Relaxed structures from a DFT study of Si on Ga's site at the As core of the 90° Shockley partial in GaAs (F-43m)

They can include metastable forms and reference structures, such as a clean host or a free molecule. Learned potentials proposed many of the starting structures, and made any amorphous part.

The defect in the dipole's cell (As288Ga287Si, charge -1), relaxed in r2SCAN:
576
Lattice="19.6274 -19.6999 0.0151 21.968 19.6999 -0.0305 0 0 16.0337" pbc="T T T"
As 20.434 -16.83 0.025
Ga 22.724 -16.003 0.02
As 15.682 -13.534 0.025
As 22.621 -13.548 0.013
Ga 18.002 -12.712 0.021
As 10.983 -10.267 0.026
As 17.969 -10.251 0.014
Ga 13.314 -9.422 0.004
Ga 20.288 -9.436 0.009
As 20.319 -6.978 0.007
Ga 29.458 -6.263 0.011
Ga 22.636 -6.155 0.001
Ga 8.597 -6.122 0.023
Ga 15.702 -6.141 0.004
As 29.494 -3.843 -0.001
As 8.505 -3.664 0.024
As 15.829 -3.684 -0.003
As 22.754 -3.697 -0.003
As 36.178 -3.718 0.041
Ga 3.81 -2.87 0.023
Ga 18.188 -2.867 0
As 31.333 -0.581 0.007
As 18.532 -0.422 -0.001
As 38.116 -0.424 0.003
Ga 1.111 0.411 0.036
As 35.45 2.835 0.035
As 21.146 2.872 -0.006
As 14.363 3.003 -0.009
Ga 23.481 3.702 -0.008
Ga 37.759 3.706 0.012
Ga 16.644 3.757 -0.002
As 30.623 6.043 0.009
As 16.711 6.193 0.002
As 23.587 6.159 -0.004
Ga 32.946 6.938 0.01
Ga 19.004 7.001 -0.005
Ga 25.92 6.965 -0.001
As 19.02 9.449 0.001
As 25.951 9.428 -0.001
Ga 14.423 10.227 0.019
Ga 28.279 10.246 0.01
Ga 21.319 10.269 -0.006
As 21.276 12.723 -0.005
As 28.25 12.713 -0.002
Ga 16.656 13.528 0.007
Ga 23.581 13.542 -0.007
As 23.473 15.996 -0.011
Ga 18.818 16.823 0
Ga 31.751 -2.977 0.091
As 3.453 -0.419 0.088
Ga 7.912 0.395 0.064
Ga 35.752 0.367 0.132
Ga 30.606 3.531 0.071
As 14.387 12.668 0.054
Ga 13.889 0.621 0.27
Ga 11.646 0.61 1.307
Ga 12.178 -6.053 1.948
As 12.24 -3.571 1.857
Ga 24.307 0.42 1.944
As 10.974 2.933 1.898
Ga 8.708 7.013 1.946
As 16.987 -16.821 2.033
Ga 19.287 -15.99 2.03
As 19.173 -13.536 2.022
As 26.05 -13.508 1.991
Ga 14.482 -12.738 2.031
Ga 21.477 -12.719 2.016
As 14.472 -10.257 2.017
As 21.437 -10.264 2.011
As 28.309 -10.256 1.985
Ga 30.62 -9.499 1.998
Ga 9.82 -9.399 2.032
Ga 16.805 -9.43 2.021
Ga 23.737 -9.438 2.008
As 30.605 -7.076 1.998
As 16.84 -6.962 2.023
As 23.759 -6.987 2.005
As 9.829 -6.905 2.021
Ga 19.176 -6.151 2.014
Ga 26.062 -6.181 1.996
As 5.026 -3.676 2.034
As 19.301 -3.691 2.017
As 26.149 -3.729 1.991
Ga 21.638 -2.858 2.001
Ga 28.449 -2.932 1.989
Ga 14.683 -2.809 1.981
As 28.815 -0.493 1.97
As 21.954 -0.409 1.992
Ga 17.499 0.414 2.03
Ga 39.27 0.419 1.989
As 4.243 2.868 2.009
As 17.719 2.873 2.002
As 24.642 2.867 1.986
Ga 34.198 3.585 2.041
Ga 20.022 3.703 2.001
Ga 27.024 3.654 1.993
Ga 6.496 3.751 1.966
Ga 13.216 3.824 1.968
As 27.096 6.126 1.996
As 34.117 6.082 2.012
As 13.273 6.243 1.998
As 20.129 6.16 1.999
Ga 29.454 6.905 2.024
Ga 15.574 6.997 2.005
Ga 22.439 6.988 1.999
As 15.577 9.434 2.015
As 22.472 9.446 2
As 29.472 9.404 2.008
Ga 17.864 10.262 2.002
Ga 24.789 10.268 2.001
As 17.82 12.71 2.002
As 24.761 12.729 2
Ga 20.108 13.535 1.998
Ga 27.08 13.563 2.005
As 19.996 15.985 1.991
Ga 22.278 16.816 1.989
As 21.963 19.272 1.992
Ga 32.863 -6.196 2.067
As 32.835 -3.751 2.125
Ga 7.346 -2.796 2.07
Ga 35.075 -2.809 2.05
As 15.21 -0.398 2.06
As 34.5 -0.442 2.056
Ga 4.652 0.419 2.076
As 31.776 2.746 2.11
As 7.036 -0.341 2.209
Ga 31.258 0.322 2.272
As 11.756 -0.361 3.636
Ga 11.191 -2.751 3.917
Ga 27.649 0.375 3.894
Ga 35.859 0.381 3.867
Ga 9.862 3.802 3.928
As 9.851 6.234 3.942
As 20.444 -16.826 4.033
Ga 22.735 -15.999 4.031
As 15.694 -13.533 4.028
As 22.623 -13.547 4.02
Ga 18.01 -12.712 4.025
Ga 24.913 -12.724 4.01
As 10.984 -10.264 4.033
As 17.977 -10.254 4.02
As 24.867 -10.277 4.008
Ga 27.162 -9.477 3.994
Ga 13.306 -9.388 4.012
Ga 20.293 -9.438 4.016
As 20.325 -6.981 4.013
As 27.157 -7.045 3.999
As 13.323 -6.899 3.989
Ga 29.465 -6.327 3.999
Ga 22.637 -6.153 4.007
Ga 15.68 -6.108 4.025
Ga 8.674 -6.006 4.031
As 29.461 -3.917 3.975
As 22.754 -3.699 4.003
As 36.225 -3.736 4.011
As 15.775 -3.642 4.033
As 8.7 -3.498 4.037
Ga 3.784 -2.882 4.027
Ga 25.069 -2.879 3.991
Ga 18.157 -2.847 4.019
As 3.447 -0.426 4.027
As 25.341 -0.428 3.977
As 38.201 -0.42 4.002
Ga 1.128 0.416 4.01
Ga 14.055 0.398 4.048
Ga 20.859 0.424 4.026
As 28.162 2.804 4.013
As 35.46 2.839 4.024
As 14.288 2.872 3.956
As 21.156 2.876 4.002
As 7.579 2.996 3.995
Ga 16.582 3.69 3.999
Ga 23.491 3.703 3.991
Ga 37.764 3.709 4.002
As 16.682 6.146 4.005
As 23.599 6.165 3.997
Ga 32.947 6.941 4.016
Ga 12.141 7.022 4
Ga 18.981 6.972 4.001
Ga 25.933 6.982 3.995
As 12.132 9.448 4.003
As 19.007 9.425 4.001
As 25.973 9.453 4
Ga 14.43 10.237 4.014
Ga 21.307 10.255 4.004
Ga 28.308 10.286 4.003
As 14.403 12.672 4.027
As 21.268 12.71 4.001
As 28.309 12.774 4
Ga 16.677 13.521 4.009
Ga 23.57 13.531 4.001
As 23.455 15.985 3.996
Ga 18.854 16.823 4.001
As 18.514 -0.403 4.077
Ga 30.597 3.563 4.098
As 30.611 6.064 4.058
Ga 31.676 -3.031 4.17
Ga 8.073 0.606 4.296
As 31.218 -0.635 4.681
Ga 10.311 0.599 5.333
As 28.907 -0.614 5.736
As 34.874 -0.451 5.932
As 10.945 2.922 5.909
As 16.979 -16.82 6.041
Ga 19.284 -15.993 6.039
As 19.172 -13.537 6.032
As 26.048 -13.505 6.028
Ga 14.516 -12.7 6.027
Ga 21.478 -12.72 6.027
As 21.437 -10.264 6.022
As 28.312 -10.258 5.998
As 14.489 -10.232 6.013
Ga 30.613 -9.476 6.022
Ga 9.82 -9.394 6.034
Ga 16.819 -9.422 6.021
Ga 23.738 -9.44 6.01
As 16.854 -6.962 6.014
As 23.759 -6.989 6.011
As 30.608 -7.048 6.024
As 9.828 -6.903 6.034
Ga 26.065 -6.195 6.004
Ga 12.174 -6.052 6.013
Ga 19.186 -6.15 6.016
As 5 -3.707 6.024
As 19.312 -3.694 6.01
As 26.141 -3.748 6
As 12.227 -3.565 6.011
Ga 28.446 -3.012 5.96
Ga 21.648 -2.862 6.008
Ga 35.097 -2.916 6.011
Ga 7.305 -2.816 6.021
As 21.978 -0.415 6.017
Ga 24.297 0.436 5.993
Ga 39.323 0.428 5.992
As 4.238 2.873 6.024
As 17.697 2.87 6.01
As 24.626 2.881 6.002
Ga 13.235 3.716 5.97
Ga 20.015 3.694 6.002
Ga 26.989 3.69 5.983
Ga 34.266 3.685 6.032
Ga 6.502 3.753 6.025
As 13.26 6.166 5.988
As 20.123 6.155 6.006
As 27.084 6.153 6.006
As 34.165 6.151 6.018
Ga 8.713 7.003 5.963
Ga 15.554 6.975 6.005
Ga 22.438 6.978 6.002
Ga 29.431 6.958 6.028
As 15.569 9.42 6.014
As 22.469 9.436 6.006
As 29.462 9.438 6.017
Ga 17.865 10.238 6.005
Ga 24.786 10.253 6.005
As 17.831 12.683 6
As 24.75 12.712 6.004
Ga 20.115 13.53 6.008
Ga 27.068 13.538 6.001
As 20.013 15.983 6.004
Ga 22.294 16.821 6.008
As 22.026 19.285 6.01
Ga 32.903 -6.27 6.064
As 32.879 -3.841 6.111
Ga 14.638 -2.779 6.059
As 6.752 -0.405 6.101
Ga 4.471 0.409 6.068
Ga 17.321 0.425 6.074
As 31.938 2.805 6.119
As 14.929 -0.329 6.2
Ga 32.622 0.421 6.375
As 10.199 -0.389 7.643
Ga 10.813 -2.776 7.919
As 25.503 -0.42 7.928
Ga 27.9 0.408 7.861
Ga 35.948 0.383 7.924
Ga 9.876 3.77 7.928
As 20.443 -16.826 8.046
Ga 22.731 -15.997 8.04
As 15.688 -13.529 8.037
As 22.631 -13.539 8.031
Ga 18.009 -12.709 8.037
Ga 24.911 -12.679 8.02
As 10.984 -10.253 8.042
As 17.974 -10.248 8.031
As 24.882 -10.235 8.017
Ga 13.317 -9.415 8.02
Ga 20.293 -9.432 8.026
Ga 27.185 -9.435 8.002
As 20.325 -6.973 8.024
As 27.203 -6.988 8.009
As 13.354 -6.942 7.996
Ga 29.508 -6.2 8.02
Ga 8.595 -6.12 8.04
Ga 15.703 -6.137 8.021
Ga 22.643 -6.15 8.017
As 36.232 -3.786 8.003
As 8.502 -3.663 8.042
As 15.829 -3.681 8.015
As 22.766 -3.69 8.013
As 29.566 -3.744 8.007
Ga 3.813 -2.874 8.046
Ga 18.188 -2.864 8.018
Ga 25.088 -2.862 7.997
As 18.532 -0.419 8.019
As 38.249 -0.433 8.005
Ga 20.854 0.426 8.003
As 28.195 2.85 7.965
As 35.462 2.825 8.03
As 7.633 2.876 8.006
As 21.145 2.876 8.011
As 14.363 3.002 8.007
Ga 23.48 3.706 8.005
Ga 37.77 3.711 8.021
Ga 16.643 3.76 8.013
As 30.61 6.1 8.029
As 9.844 6.205 7.962
As 16.71 6.197 8.012
As 23.586 6.162 8.012
Ga 12.141 6.983 7.989
Ga 19.004 7.002 8.012
Ga 25.919 6.969 8.014
Ga 32.947 6.957 8.015
As 12.134 9.413 7.997
As 19.019 9.449 8.016
As 25.95 9.431 8.016
Ga 14.431 10.21 8.026
Ga 28.278 10.249 8.025
Ga 21.32 10.266 8.013
As 21.278 12.719 8.015
As 28.248 12.716 8.016
Ga 16.688 13.475 8.005
Ga 23.583 13.539 8.014
As 23.476 15.993 8.014
Ga 18.855 16.802 8.009
As 3.468 -0.421 8.12
Ga 1.135 0.415 8.078
Ga 7.908 0.394 8.083
Ga 30.601 3.614 8.053
As 14.406 12.646 8.056
Ga 31.88 -3.02 8.172
Ga 13.887 0.62 8.287
As 32.457 -0.634 8.658
Ga 11.644 0.609 9.323
As 34.709 -0.612 9.788
As 12.24 -3.569 9.874
As 28.782 -0.47 9.932
As 10.974 2.931 9.914
As 16.994 -16.817 10.047
Ga 19.296 -15.987 10.049
As 19.176 -13.533 10.039
As 26.05 -13.508 10.009
Ga 14.479 -12.743 10.04
Ga 21.481 -12.715 10.033
As 14.47 -10.261 10.032
As 21.442 -10.259 10.027
As 28.306 -10.258 10.003
Ga 30.615 -9.506 10.011
Ga 16.804 -9.432 10.036
Ga 23.744 -9.431 10.024
As 30.603 -7.08 10.014
As 16.84 -6.963 10.039
As 23.77 -6.979 10.019
As 9.829 -6.902 10.039
Ga 26.076 -6.169 10.01
Ga 12.178 -6.052 9.966
Ga 19.177 -6.15 10.029
As 19.305 -3.689 10.032
As 26.169 -3.713 10.004
Ga 35.112 -3.028 10.021
Ga 21.644 -2.855 10.014
Ga 28.477 -2.929 10.007
Ga 14.683 -2.807 9.998
As 21.977 -0.407 10.001
Ga 17.498 0.418 10.047
Ga 24.34 0.423 9.951
Ga 39.271 0.427 10.033
As 4.244 2.868 10.029
As 17.718 2.877 10.018
As 24.644 2.871 9.999
Ga 34.171 3.578 10.018
Ga 20.023 3.706 10.019
Ga 27.021 3.657 10.003
Ga 6.497 3.751 9.985
Ga 13.216 3.821 9.985
As 27.096 6.129 10.012
As 34.109 6.076 10.014
As 13.274 6.239 10.014
As 20.127 6.163 10.019
Ga 29.446 6.926 10.048
Ga 8.707 7.011 9.962
Ga 15.577 6.99 10.021
Ga 22.439 6.987 10.019
As 15.58 9.425 10.03
As 22.471 9.446 10.021
As 29.468 9.417 10.031
Ga 17.868 10.253 10.025
Ga 24.789 10.265 10.022
As 17.824 12.701 10.03
As 24.76 12.727 10.022
Ga 20.112 13.527 10.022
Ga 27.08 13.56 10.026
As 19.999 15.98 10.02
Ga 22.281 16.814 10.016
As 21.96 19.272 10.031
Ga 9.82 -9.395 10.051
Ga 32.892 -6.314 10.101
As 5.027 -3.678 10.058
Ga 7.346 -2.797 10.091
As 15.21 -0.397 10.078
Ga 4.656 0.419 10.106
As 31.72 2.781 10.102
As 32.868 -3.889 10.189
As 7.038 -0.342 10.233
Ga 31.045 0.41 10.326
As 11.757 -0.362 11.653
Ga 11.192 -2.751 11.935
Ga 27.681 0.373 11.935
Ga 35.67 0.413 11.946
Ga 9.863 3.799 11.944
As 15.68 -13.545 12.041
As 22.622 -13.546 12.038
Ga 18.003 -12.72 12.041
Ga 24.913 -12.722 12.028
As 10.984 -10.271 12.049
As 17.972 -10.26 12.035
As 24.868 -10.274 12.025
Ga 27.163 -9.472 12.012
Ga 13.306 -9.392 12.029
Ga 20.291 -9.441 12.031
As 20.325 -6.984 12.027
As 27.159 -7.037 12.016
As 13.323 -6.902 12.005
Ga 29.468 -6.317 12.015
Ga 22.638 -6.153 12.021
Ga 15.679 -6.11 12.041
As 29.468 -3.897 12.002
As 22.757 -3.698 12.015
As 15.776 -3.642 12.048
Ga 3.782 -2.882 12.05
Ga 25.073 -2.875 12.007
Ga 18.159 -2.846 12.033
As 25.36 -0.425 11.994
As 38.058 -0.427 11.977
Ga 1.113 0.415 12.048
Ga 20.869 0.423 12.035
As 28.154 2.809 12.032
As 14.289 2.872 11.973
As 21.159 2.875 12.018
As 35.429 2.859 12.012
As 7.58 2.994 12.012
Ga 16.583 3.69 12.017
Ga 23.496 3.699 12.012
Ga 37.768 3.697 12.01
As 16.682 6.146 12.025
As 9.85 6.23 11.957
As 23.601 6.161 12.016
Ga 32.948 6.933 12.029
Ga 12.14 7.016 12.015
Ga 18.98 6.974 12.024
Ga 25.935 6.976 12.018
As 12.129 9.44 12.017
As 19.004 9.429 12.029
As 25.974 9.447 12.02
Ga 14.438 10.197 12.043
Ga 21.306 10.255 12.026
Ga 28.306 10.286 12.029
As 21.265 12.711 12.028
As 28.31 12.773 12.022
Ga 16.675 13.501 12.043
Ga 23.568 13.531 12.023
As 23.451 15.985 12.023
Ga 18.838 16.821 12.019
As 20.444 -16.827 12.054
Ga 22.736 -15.998 12.05
Ga 8.675 -6.008 12.051
As 36.213 -3.743 12.068
As 8.702 -3.5 12.056
As 3.437 -0.427 12.054
As 18.52 -0.402 12.089
Ga 14.055 0.398 12.065
Ga 30.57 3.58 12.103
As 30.608 6.073 12.083
As 14.415 12.623 12.076
Ga 31.704 -3.056 12.181
Ga 8.078 0.605 12.315
As 31.191 -0.627 12.586
Ga 10.315 0.599 13.351
As 28.88 -0.607 13.823
As 10.947 2.923 13.926
As 19.162 -13.543 14.049
As 26.046 -13.509 14.045
Ga 14.508 -12.716 14.048
Ga 21.47 -12.726 14.043
As 21.431 -10.269 14.038
As 28.305 -10.266 14.014
As 14.483 -10.244 14.03
Ga 30.606 -9.488 14.034
Ga 16.814 -9.429 14.038
Ga 23.732 -9.443 14.026
As 30.588 -7.064 14.042
As 16.851 -6.968 14.03
As 23.752 -6.992 14.026
Ga 19.184 -6.154 14.031
Ga 26.056 -6.194 14.02
Ga 12.175 -6.055 14.03
As 5.002 -3.707 14.041
As 19.312 -3.697 14.024
As 26.128 -3.745 14.017
As 12.229 -3.567 14.027
Ga 28.437 -3.021 14.005
Ga 21.648 -2.865 14.022
Ga 7.307 -2.816 14.039
As 21.98 -0.418 14.029
As 34.725 -0.43 14.031
Ga 24.301 0.429 14.016
Ga 39.198 0.417 14.015
As 4.239 2.872 14.041
As 17.698 2.869 14.027
As 24.629 2.874 14.023
Ga 13.236 3.717 13.987
Ga 20.017 3.691 14.019
Ga 26.995 3.676 14.023
Ga 6.502 3.751 14.041
As 27.086 6.142 14.029
As 34.153 6.129 14.034
As 13.26 6.166 14.005
As 20.124 6.152 14.024
Ga 8.71 6.998 13.978
Ga 15.556 6.97 14.031
Ga 22.438 6.975 14.02
As 22.469 9.434 14.025
As 29.464 9.428 14.04
Ga 17.859 10.248 14.034
Ga 24.786 10.251 14.023
As 17.818 12.7 14.046
As 24.752 12.71 14.022
Ga 20.104 13.54 14.03
Ga 27.069 13.538 14.02
As 19.99 15.998 14.031
Ga 22.276 16.828 14.025
As 21.944 19.285 14.017
As 16.96 -16.822 14.057
Ga 19.274 -16.001 14.054
Ga 9.821 -9.403 14.053
As 9.829 -6.91 14.051
Ga 32.882 -6.296 14.085
As 32.833 -3.869 14.143
Ga 35.031 -2.932 14.061
Ga 14.64 -2.78 14.075
As 6.755 -0.406 14.118
Ga 4.475 0.409 14.084
Ga 17.324 0.423 14.088
As 31.952 2.735 14.109
Ga 34.27 3.662 14.062
Ga 29.433 6.945 14.063
As 15.57 9.413 14.051
As 14.931 -0.329 14.215
Si 32.488 0.36 14.278
As 10.203 -0.389 15.659
Ga 10.815 -2.777 15.935
Ga 27.871 0.365 15.944
Ga 9.877 3.772 15.945
Ga 24.902 -12.692 16.036
As 24.865 -10.253 16.033
Ga 27.165 -9.463 16.019
As 27.162 -7.027 16.026
As 13.353 -6.947 16.012
Ga 25.071 -2.865 16.022
As 25.465 -0.427 15.971
Ga 20.853 0.422 16.016
As 28.191 2.815 16.002
As 7.635 2.877 16.022
As 9.844 6.206 15.978
Ga 12.141 6.986 16.006
As 12.132 9.417 16.013
